Relaxed structures: I-43d Bi4Ge3O12(110) on R-3c LaAlO3(10-14)

1 cell of Bi4Ge3O12(110) on 2 of LaAlO3(10-14), with [1-11] along [3-2-1-1]; the film is strained by +2.2% and +2.1% in the plane and −0.9% along its normal. The learned potential PET-MAD placed the film on the substrate, for up to three pairs of terminations. DFT then relaxed up to 6 Å on each side of the interface, with the rest of the substrate held and the rest of the film rigid, and the same atoms of each slab alone.

The interface (28 Al, 20 Bi, 15 Ge, 28 La and 144 O atoms), relaxed in r2SCAN+rVV10:
235
Lattice="5.3496 7.5583 0 -5.3496 7.5583 0 0 0 50.4" pbc="T T F"
O 1.676 3.75 6.681
O -1.681 7.53 6.683
O 3.669 7.53 6.683
O 1.676 11.308 6.681
La -2.667 5.625 7.63
La 2.683 5.625 7.63
La -2.683 9.402 7.631
La 2.666 9.402 7.631
O 0.037 1.844 7.654
O -0.035 5.625 7.652
O 0.037 9.402 7.654
O -0.035 13.184 7.652
Al 0.211 3.741 7.772
Al -0.212 7.52 7.773
Al 5.137 7.52 7.773
Al 0.211 11.3 7.772
O -1.443 3.704 8.781
O -3.909 7.483 8.786
O 1.441 7.483 8.786
O -1.443 11.263 8.781
O 1.188 3.781 9.281
O -1.19 7.56 9.283
O 4.159 7.56 9.283
O 1.188 11.339 9.281
La 0.007 1.851 10.385
O -2.597 5.632 10.359
La -0.008 5.63 10.385
O 2.753 5.633 10.359
Al -2.677 7.523 10.365
Al 2.672 7.523 10.365
O -2.752 9.413 10.359
La 0.007 9.409 10.385
O 2.598 9.413 10.359
Al -2.673 11.302 10.364
Al 2.676 11.302 10.364
La -0.008 13.188 10.385
O -1.222 3.674 11.578
O -4.128 7.453 11.579
O 1.222 7.453 11.579
O -1.222 11.232 11.578
O 1.469 3.824 11.846
O -1.47 7.603 11.846
O 3.88 7.603 11.846
O 1.469 11.382 11.846
O 0.15 1.861 13.04
Al 0 3.75 13.04
La -2.675 5.64 13.04
O -0.151 5.64 13.04
La 2.675 5.64 13.04
Al 0 7.529 13.04
La -2.675 9.419 13.04
O 0.15 9.419 13.04
La 2.675 9.419 13.04
Al 0 11.309 13.04
O -0.151 13.198 13.04
Al 0 15.088 13.04
O -1.413 3.647 14.3
O -3.937 7.427 14.3
O 1.413 7.427 14.3
O -1.413 11.206 14.3
O 1.262 3.86 14.45
O -1.262 7.64 14.45
O 4.087 7.64 14.45
O 1.262 11.419 14.45
La 0 1.868 15.71
O -2.524 5.647 15.71
La 0 5.647 15.71
O 2.825 5.647 15.71
Al -2.675 7.537 15.71
Al 2.675 7.537 15.71
O -2.825 9.426 15.71
La 0 9.426 15.71
O 2.524 9.426 15.71
Al -2.675 11.316 15.71
Al 2.675 11.316 15.71
La 0 13.205 15.71
O -1.262 3.655 16.969
O -4.087 7.434 16.969
O 1.262 7.434 16.969
O -1.262 11.213 16.969
O 1.413 3.868 17.119
O -1.413 7.647 17.119
O 3.937 7.647 17.119
O 1.413 11.426 17.119
O 0.15 1.875 18.379
Al 0 3.765 18.379
La -2.675 5.654 18.379
O -0.151 5.654 18.379
La 2.675 5.654 18.379
Al 0 7.544 18.379
La -2.675 9.434 18.379
O 0.15 9.433 18.379
La 2.675 9.434 18.379
Al 0 11.323 18.379
O -0.151 13.213 18.379
Al 0 15.102 18.379
O -1.449 3.665 19.585
O 1.437 7.444 19.623
O -3.929 7.462 19.618
O -1.438 11.25 19.626
O 1.238 3.869 19.842
O -1.253 7.637 19.784
O 4.111 7.637 19.85
O 1.223 11.408 19.836
La 0 1.911 21.012
O -2.588 5.653 20.993
La -0.05 5.704 21.048
Al -2.666 7.528 21.047
O -2.793 9.431 21.047
O 2.538 9.461 21.041
La 0.043 13.19 21.019
O 2.818 5.667 21.107
Al 2.66 7.597 21.072
La 0.012 9.418 21.08
Al -2.665 11.308 21.058
Al 2.673 11.335 21.068
O -1.186 3.736 22.151
O -4.079 7.504 22.263
O 1.235 7.466 22.258
O -1.266 11.195 22.295
O -1.399 7.58 22.442
O 1.48 3.795 22.604
O 3.83 7.754 22.629
O 1.494 11.439 22.63
Al -5.314 7.569 23.529
O -0.261 13.251 23.491
Al -0.145 3.775 23.607
La 2.695 5.667 23.578
O 0.098 9.462 23.649
O 0.13 1.915 23.707
Al 0.08 7.562 23.713
La -2.654 9.395 23.718
Al -0.078 11.335 23.725
O 0.078 5.622 23.756
La -2.699 5.6 24.037
La 2.65 9.554 23.971
O -1.532 3.791 24.773
O -1.321 7.605 24.916
O 1.622 7.603 24.899
O -4.287 7.345 24.961
O -1.705 11.289 24.999
O 0.786 11.599 25.383
O 3.98 5.952 26.389
O 4.216 8.853 26.517
Ge -0.617 11.831 26.453
Ge -1.749 7.552 26.574
Bi 1.634 6.418 26.727
O -2.923 8.871 26.666
O -2.644 6.079 26.753
Bi -4.97 7.273 26.902
O -0.282 7.537 27.513
O -1.253 10.729 27.747
O 2.287 10.467 27.834
Ge 3.398 9.153 28.014
O 0.428 12.628 28.056
O 2.249 7.783 28.278
Bi -3.193 10.217 28.284
O 1.483 4.981 28.505
Bi -2.919 4.84 28.696
Bi 0.258 8.894 29.15
O -0.932 1.457 29.458
O -2.12 8.751 29.549
Ge 0.781 5.381 30.05
O -0.525 4.27 30.319
O 0.156 7.011 30.292
Bi -0.869 13.816 30.289
O -4.071 6.768 30.367
O 2.09 11.058 30.557
Ge -3.146 8.159 30.884
O 2.19 5.267 31.097
O 1.255 2.034 31.278
Bi -0.867 2.501 31.449
O 0.193 9.39 31.488
O -0.472 12.134 31.614
Ge 0.866 10.995 31.77
O 4.269 7.516 32.056
O -2.21 7.798 32.31
Bi 2.615 3.82 32.682
Bi -0.06 7.599 32.711
O 0.466 4.028 33.087
O 1.6 11.291 33.336
Ge 3.537 7.217 33.623
O 2.196 8.355 33.776
O 2.867 5.61 33.904
Bi -3.542 6.283 33.949
O -1.421 5.821 34.115
O -0.481 9.045 34.299
Ge -0.474 4.394 34.525
O 4.873 7.364 34.755
O -1.37 2.93 34.925
Bi 1.818 10.057 35.114
O -2.612 10.68 35.16
O -3.093 7.91 35.33
Ge -1.823 9.127 35.436
O 1.606 12.628 35.735
O 0.462 4.841 35.947
Bi -0.065 1.187 36.372
Bi 2.616 4.965 36.358
O 3.133 8.617 36.788
O -1.073 8.852 36.999
Ge 0.851 12.905 37.296
O -0.418 11.686 37.402
Bi -0.86 6.279 37.617
O 0.057 14.456 37.57
O 1.303 6.702 37.808
O 2.202 3.583 37.974
Ge 2.202 8.164 38.211
O -3.121 5.365 38.398
O 1.287 9.585 38.647
O 0.27 1.739 38.762
O -0.471 4.505 38.816
Bi -0.827 10.028 38.787
Ge 0.848 3.383 39.079
O -1.063 7.571 39.39
O 3.098 7.695 39.679
Bi 0.088 14.971 39.919
Bi -2.663 3.974 40.08
O 0.577 11.975 40.296
O 1.367 3.621 40.754
Ge -1.63 7.246 41.038
O -3.205 8.104 41.208
O -2.013 5.574 41.284
O 3.936 5.78 41.344
Bi 1.946 6.565 41.253
O -0.461 1.4 41.386
Ge -0.435 11.967 41.737
O -1.135 10.306 41.791
O -0.23 7.692 42.026
O 2.208 10.087 42.104
Bi 1.318 2.235 42.377
Ge 3.606 9.128 42.669
O 2.672 7.65 42.907
Bi 0.373 9.633 43.212
O 0.327 11.828 43.287
O -0.6 2.254 43.75

The strained slab of I-43d Bi4Ge3O12(110) alone (20 Bi, 15 Ge and 60 O atoms), relaxed in r2SCAN+rVV10:
95
Lattice="5.3496 7.5583 0 -5.3496 7.5583 0 0 0 32" pbc="T T F"
O -0.631 6.578 6.793
O 0.243 12.117 7.252
Bi 0.329 14.33 7.362
O -2.704 8.732 7.685
Ge -1.777 7.244 7.888
Bi 1.286 6.569 8.165
O -3.186 6.293 8.445
O -0.285 1.125 8.508
O 4.229 6.082 8.834
Ge -0.46 11.964 8.822
O -2.073 3.222 9.249
O -0.507 7.381 9.185
O -1.484 10.624 9.242
O 2.105 8.239 9.355
Bi -3.43 9.799 9.353
Ge 3.678 9.113 9.511
O 1.344 5.179 9.78
O 0.582 11.902 10.239
Bi -2.678 4.823 10.469
Bi 0.059 8.911 10.642
O -2.303 8.64 10.901
O 4.249 8.785 11.158
Ge 0.822 5.403 11.455
O -0.447 4.22 11.674
O 0.187 7.023 11.783
Bi -0.86 13.866 11.759
O -4.083 6.7 11.968
O 2.238 11.043 12.159
Ge -3.201 8.151 12.371
O 2.178 5.272 12.575
O 1.243 2.039 12.756
Bi -0.878 2.506 12.927
O 0.182 9.395 12.966
O -0.484 12.139 13.091
Ge 0.855 11 13.247
O 4.257 7.52 13.534
O -2.222 7.802 13.787
Bi 2.604 3.825 14.16
Bi -0.071 7.604 14.189
O 0.454 4.033 14.565
O 1.589 11.296 14.814
Ge 3.525 7.222 15.101
O 2.185 8.36 15.254
O 2.855 5.615 15.381
Bi -3.554 6.287 15.426
O -1.433 5.826 15.593
O -0.493 9.05 15.777
Ge -0.485 4.399 16.003
O 4.861 7.369 16.233
O -1.381 2.934 16.403
Bi 1.806 10.062 16.592
O -2.624 10.685 16.638
O -3.105 7.915 16.808
Ge -1.835 9.132 16.914
O 1.594 12.633 17.212
O 0.45 4.846 17.424
Bi -0.077 1.191 17.85
Bi 2.604 4.97 17.836
O 3.121 8.622 18.266
O -1.084 8.856 18.477
Ge 0.839 12.91 18.773
O -0.43 11.691 18.879
O 0.046 14.461 19.047
Bi -0.871 6.283 19.095
O 1.291 6.707 19.285
O 2.19 3.587 19.452
Ge 2.19 8.169 19.688
O -3.132 5.37 19.875
O 1.276 9.59 20.125
O 0.258 1.744 20.24
O -0.482 4.509 20.294
Bi -0.839 10.032 20.264
Ge 0.836 3.387 20.557
O -1.075 7.575 20.868
O 3.087 7.699 21.157
Bi 0.076 14.976 21.396
Bi -2.674 3.978 21.557
O 0.565 11.98 21.774
O 1.356 3.625 22.232
Ge -1.641 7.251 22.516
Bi 1.934 6.57 22.731
O -3.217 8.109 22.685
O -2.024 5.579 22.762
O 3.925 5.785 22.822
O -0.473 1.405 22.863
Ge -0.447 11.971 23.215
O -1.147 10.311 23.269
O -0.242 7.697 23.504
O 2.197 10.092 23.582
Bi 1.307 2.24 23.855
Ge 3.594 9.133 24.147
O 2.66 7.654 24.384
Bi 0.361 9.638 24.69
O 0.315 11.833 24.764
O -0.612 2.259 25.227

The interface (28 Al, 20 Bi, 15 Ge, 28 La and 144 O atoms), relaxed in r2SCAN+rVV10:
235
Lattice="5.3496 7.5583 0 -5.3496 7.5583 0 0 0 50.4" pbc="T T F"
O -1.018 3.742 6.643
O -1.018 11.3 6.643
O -1.034 7.544 6.687
O 4.316 7.544 6.687
La -0.058 1.87 7.644
O -2.747 5.635 7.611
La -0.081 5.641 7.609
O 2.603 5.635 7.611
O -2.865 9.429 7.551
La -0.058 9.429 7.644
O 2.484 9.429 7.551
La -0.081 13.2 7.609
Al -2.509 3.738 7.734
Al -2.509 11.296 7.734
Al -2.529 7.549 7.756
Al 2.821 7.549 7.756
O -4.1 7.492 8.833
O 1.249 7.492 8.833
O 1.307 3.794 8.909
O 1.307 11.352 8.909
O -1.415 3.668 9.16
O -1.477 7.611 9.227
O 3.873 7.611 9.227
O -1.415 11.227 9.16
Al -0.006 3.751 10.35
La -2.703 5.626 10.347
O -0.09 5.645 10.33
La 2.647 5.626 10.347
Al 0.007 7.535 10.349
Al -0.006 11.309 10.35
O -0.09 13.204 10.33
Al 0.007 15.094 10.349
O 0.126 1.863 10.369
La -2.703 9.438 10.394
O 0.126 9.421 10.369
La 2.646 9.438 10.394
O -3.915 7.44 11.591
O 1.434 7.44 11.591
O -1.338 3.67 11.704
O 1.331 3.849 11.694
O -1.338 11.229 11.704
O 1.331 11.407 11.694
O -1.226 7.619 11.811
O 4.123 7.619 11.811
La 0 1.868 13.025
O -2.524 5.647 13.025
La 0 5.647 13.025
O 2.825 5.647 13.025
Al -2.675 7.537 13.025
Al 2.675 7.537 13.025
O -2.825 9.426 13.025
La 0 9.426 13.025
O 2.524 9.426 13.025
Al -2.675 11.316 13.025
Al 2.675 11.316 13.025
La 0 13.205 13.025
O -1.262 3.655 14.284
O -4.087 7.434 14.284
O 1.262 7.434 14.284
O -1.262 11.213 14.284
O 1.413 3.868 14.435
O -1.413 7.647 14.435
O 3.937 7.647 14.435
O 1.413 11.426 14.435
O 0.15 1.875 15.694
Al 0 3.765 15.694
La -2.675 5.654 15.694
O -0.151 5.654 15.694
La 2.675 5.654 15.694
Al 0 7.544 15.694
La -2.675 9.434 15.694
O 0.15 9.433 15.694
La 2.675 9.434 15.694
Al 0 11.323 15.694
O -0.151 13.213 15.694
Al 0 15.102 15.694
O -1.413 3.662 16.954
O -3.937 7.441 16.954
O 1.413 7.441 16.954
O -1.413 11.22 16.954
O 1.262 3.875 17.104
O -1.262 7.654 17.104
O 4.087 7.654 17.104
O 1.262 11.433 17.104
La 0 1.882 18.364
O -2.524 5.662 18.364
La 0 5.662 18.364
O 2.825 5.662 18.364
Al -2.675 7.551 18.364
Al 2.675 7.551 18.364
O -2.825 9.441 18.364
La 0 9.441 18.364
O 2.524 9.441 18.364
Al -2.675 11.33 18.364
Al 2.675 11.33 18.364
La 0 13.22 18.364
O -1.223 3.669 19.581
O -4.075 7.472 19.628
O -1.238 11.223 19.596
O 1.297 7.439 19.683
O -1.379 7.666 19.742
O 1.438 3.878 19.83
O 3.952 7.659 19.762
O 1.447 11.43 19.81
La 2.666 5.653 21.027
La -2.713 9.401 21.013
O 0.197 9.462 21.045
La 2.702 9.479 20.981
Al 0.007 11.364 21.023
O -0.153 13.219 20.987
Al 0.014 15.09 21.04
O 0.125 1.891 21.056
Al -0.019 3.789 21.064
La -2.68 5.68 21.09
O -0.134 5.666 21.061
Al -0.018 7.545 21.05
O -1.501 3.679 22.184
O -1.439 11.223 22.215
O -3.946 7.47 22.294
O 4.094 7.598 22.413
O -1.32 7.758 22.363
O 1.297 7.428 22.451
O 1.197 3.849 22.616
O 1.172 11.519 22.58
Al 2.724 7.554 23.518
O 2.451 9.459 23.55
O -2.477 5.702 23.587
La 0.042 9.509 23.578
Al -2.549 11.294 23.636
La -0.047 1.897 23.721
O 2.737 5.633 23.701
Al -2.64 7.568 23.683
Al -2.573 3.81 23.755
O -2.877 9.476 23.761
La -0.069 5.627 23.907
La -0.055 13.124 23.928
O -0.979 3.712 24.718
O -4.133 7.48 24.866
O -1.127 7.616 24.924
O -1.203 11.176 24.903
O 3.605 7.767 25.032
O 1.674 11.594 25.3
Ge -4.636 7.586 26.518
O 0.955 9.184 26.472
O 1.382 6.255 26.581
Bi -1.374 8.874 26.61
O -0.353 13.748 26.635
O -0.128 1.503 26.822
Ge 1.659 10.809 26.828
Bi 2.872 7.865 26.901
O -3.188 7.57 27.475
O -0.513 4.647 27.847
O 2.948 10.158 27.877
Ge 0.451 6.072 28.046
O 0.892 11.718 28.132
O -0.726 7.385 28.298
Bi -0.998 12.548 28.285
O -1.61 10.278 28.516
Bi -0.419 2.77 28.756
Bi -2.697 6.332 29.149
O 1.438 6.209 29.524
O 0.168 14.011 29.539
Ge -2.244 9.812 30.055
O -2.863 8.175 30.287
Bi 1.442 8.899 30.338
O 1.754 3.322 30.353
O 3.591 8.434 30.413
O -0.95 4.118 30.561
Ge 4.526 7.023 30.888
O -0.844 9.912 31.115
O 3.57 5.587 31.297
Bi 1.449 5.12 31.467
O -2.841 5.789 31.507
O 1.844 10.604 31.632
Ge -2.167 4.184 31.788
O 1.235 7.664 32.075
O 0.106 14.94 32.328
Bi -3.093 7.58 32.73
Bi -0.419 11.359 32.7
O -2.568 11.151 33.106
O -1.434 3.888 33.355
Ge 0.503 7.962 33.641
O -0.837 6.824 33.795
O -0.167 9.569 33.922
Bi 4.123 8.896 33.967
O 0.895 1.8 34.134
O -3.515 6.134 34.317
Ge 1.842 3.227 34.543
O 1.839 7.815 34.774
O 0.946 4.691 34.944
Bi -1.216 5.122 35.133
O -0.297 12.057 35.179
O 4.572 7.269 35.349
Ge 0.493 13.61 35.455
O -1.428 2.551 35.753
O -2.572 10.338 35.965
Bi 2.251 6.434 36.391
Bi -0.418 10.214 36.377
O 0.099 6.562 36.807
O -4.106 6.327 37.018
Ge 3.166 9.832 37.314
O 1.897 11.051 37.42
O 2.373 8.281 37.588
Bi -3.894 8.901 37.636
O -1.731 8.477 37.826
O -0.832 11.597 37.993
Ge -0.832 7.015 38.229
O -0.805 2.256 38.416
O -1.746 5.594 38.666
O 1.845 3.116 38.834
O 2.585 5.882 38.781
Bi 1.489 12.71 38.805
Ge -2.186 11.796 39.098
O -4.097 7.608 39.408
O 0.064 7.484 39.698
Bi 2.404 7.766 39.937
Bi -0.347 3.647 40.098
O 2.893 10.762 40.315
O -1.666 11.559 40.773
Ge -4.664 7.933 41.057
O 4.46 7.075 41.226
O 0.303 2.047 41.303
Bi -1.088 8.614 41.272
O 1.854 6.22 41.404
O 0.902 9.399 41.363
Ge 1.881 10.771 41.756
O 1.18 12.431 41.81
O -3.264 7.487 42.045
O -0.826 5.092 42.123
Bi 3.634 5.385 42.396
Ge 0.572 6.051 42.688
O -0.362 7.529 42.925
Bi -2.661 5.546 43.231
O 2.643 10.909 43.305
O 1.715 5.367 43.768
